Relaxed crystal structures

Pb4SeCl6 (Cm), relaxed in r2SCAN+rVV10:
{"group": "Cm", "cell": {"a": 17.166, "b": 4.294, "c": 9.289, "beta": 120.96}, "sites": [["Pb", "2a", 0, 0, 0], ["Pb", "2a", 0.2552, 0, 0.5071], ["Pb", "2a", 0.4927, 0, 0.476], ["Pb", "2a", 0.7239, 0, -0.0348], ["Se", "2a", 0.5147, 0, 0.8106], ["Cl", "2a", 0.1366, 0, 0.6611], ["Cl", "2a", 0.1965, 0, 0.1393], ["Cl", "2a", 0.3781, 0, 0.0889], ["Cl", "2a", 0.6218, 0, 0.3352], ["Cl", "2a", 0.8123, 0, 0.7466], ["Cl", "2a", 0.866, 0, 0.4106]]}

Pb4SBr6 (Cm), relaxed in r2SCAN+rVV10:
{"group": "Cm", "cell": {"a": 18.434, "b": 4.262, "c": 9.864, "beta": 119.98}, "sites": [["Pb", "2a", 0, 0, 0], ["Pb", "2a", 0.234, 0, 0.5125], ["Pb", "2a", 0.4921, 0, 0.5534], ["Pb", "2a", 0.7375, 0, -0.0034], ["S", "2a", 0.5206, 0, 0.8488], ["Br", "2a", 0.136, 0, 0.7047], ["Br", "2a", 0.1896, 0, 0.1621], ["Br", "2a", 0.3736, 0, 0.1211], ["Br", "2a", 0.6035, 0, 0.3567], ["Br", "2a", 0.812, 0, 0.77], ["Br", "2a", 0.8603, 0, 0.4535]]}

Pb4TeBr6 (Cm), relaxed in r2SCAN+rVV10:
{"group": "Cm", "cell": {"a": 18.111, "b": 4.481, "c": 9.809, "beta": 120.52}, "sites": [["Pb", "2a", 0, 0, 0], ["Pb", "2a", 0.2537, 0, 0.5052], ["Pb", "2a", 0.4869, 0, 0.4497], ["Pb", "2a", 0.7104, 0, -0.0581], ["Te", "2a", 0.5109, 0, 0.7989], ["Br", "2a", 0.1354, 0, 0.6501], ["Br", "2a", 0.1964, 0, 0.1295], ["Br", "2a", 0.3836, 0, 0.0869], ["Br", "2a", 0.6223, 0, 0.3277], ["Br", "2a", 0.8143, 0, 0.7427], ["Br", "2a", 0.8665, 0, 0.4017]]}

Sn4SeBr6 (Cm), relaxed in r2SCAN+rVV10:
{"group": "Cm", "cell": {"a": 18.59, "b": 4.172, "c": 9.991, "beta": 120.75}, "sites": [["Sn", "2a", 0, 0, 0], ["Sn", "2a", 0.219, 0, 0.532], ["Sn", "2a", 0.4773, 0, 0.5355], ["Sn", "2a", 0.7357, 0, 0.0035], ["Se", "2a", 0.514, 0, 0.8385], ["Br", "2a", 0.1303, 0, 0.6994], ["Br", "2a", 0.1836, 0, 0.1601], ["Br", "2a", 0.3649, 0, 0.1258], ["Br", "2a", 0.5988, 0, 0.3576], ["Br", "2a", 0.8094, 0, 0.7797], ["Br", "2a", 0.8575, 0, 0.4593]]}

Sn4SCl6 (Cm), relaxed in r2SCAN+rVV10:
{"group": "Cm", "cell": {"a": 17.708, "b": 4.04, "c": 9.406, "beta": 120.84}, "sites": [["Sn", "2a", 0, 0, 0], ["Sn", "2a", 0.2224, 0, 0.5261], ["Sn", "2a", 0.4778, 0, 0.5301], ["Sn", "2a", 0.7374, 0, -0.0002], ["S", "2a", 0.5066, 0, 0.8299], ["Cl", "2a", 0.1317, 0, 0.6942], ["Cl", "2a", 0.1813, 0, 0.1523], ["Cl", "2a", 0.3625, 0, 0.1185], ["Cl", "2a", 0.6045, 0, 0.3593], ["Cl", "2a", 0.8076, 0, 0.7763], ["Cl", "2a", 0.8583, 0, 0.4511]]}

Pb4SCl6 (Cm), relaxed in r2SCAN+rVV10:
{"group": "Cm", "cell": {"a": 17.337, "b": 4.204, "c": 9.311, "beta": 120.44}, "sites": [["Pb", "2a", 0, 0, 0], ["Pb", "2a", 0.2438, 0, 0.5095], ["Pb", "2a", 0.4922, 0, 0.5148], ["Pb", "2a", 0.7315, 0, -0.0163], ["S", "2a", 0.5211, 0, 0.8325], ["Cl", "2a", 0.1363, 0, 0.6824], ["Cl", "2a", 0.1937, 0, 0.1531], ["Cl", "2a", 0.3741, 0, 0.1038], ["Cl", "2a", 0.6132, 0, 0.3465], ["Cl", "2a", 0.8121, 0, 0.7584], ["Cl", "2a", 0.8631, 0, 0.4348]]}

Pb4TeCl6 (Imm2), relaxed in r2SCAN+rVV10:
{"group": "Imm2", "cell": {"a": 4.467, "b": 14.46, "c": 9.353}, "sites": [["Pb", "2a", 0, 0, 0], ["Pb", "2b", 0, 0.5, 0.0557], ["Pb", "4d", 0, 0.2354, 0.3011], ["Te", "2a", 0, 0, 0.336], ["Cl", "4d", 0, 0.1256, 0.7437], ["Cl", "4d", 0, 0.3046, 0.9841], ["Cl", "4d", 0, 0.3679, 0.5548]]}

Pb4TeBr6 (Imm2), no spin, relaxed in r2SCAN+rVV10:
{"group": "Imm2", "cell": {"a": 4.476, "b": 15.282, "c": 9.863}, "sites": [["Pb", "2a", 0, 0, 0], ["Pb", "2b", 0, 0.5, 0.054], ["Pb", "4d", 0, 0.213, 0.2813], ["Te", "2a", 0, 0, 0.3394], ["Br", "4d", 0, 0.1228, 0.7531], ["Br", "4d", 0, 0.3078, 0.9799], ["Br", "4d", 0, 0.3668, 0.5737]]}

Pb4SeBr6 (Cm), relaxed in r2SCAN+rVV10:
{"group": "Cm", "cell": {"a": 18.244, "b": 4.335, "c": 9.873, "beta": 120.09}, "sites": [["Pb", "2a", 0, 0, 0], ["Pb", "2a", 0.2387, 0, 0.5108], ["Pb", "2a", 0.4909, 0, 0.523], ["Pb", "2a", 0.7305, 0, -0.0162], ["Se", "2a", 0.5246, 0, 0.8388], ["Br", "2a", 0.1359, 0, 0.687], ["Br", "2a", 0.1929, 0, 0.1571], ["Br", "2a", 0.3741, 0, 0.1079], ["Br", "2a", 0.6079, 0, 0.3472], ["Br", "2a", 0.8132, 0, 0.7609], ["Br", "2a", 0.8627, 0, 0.4409]]}
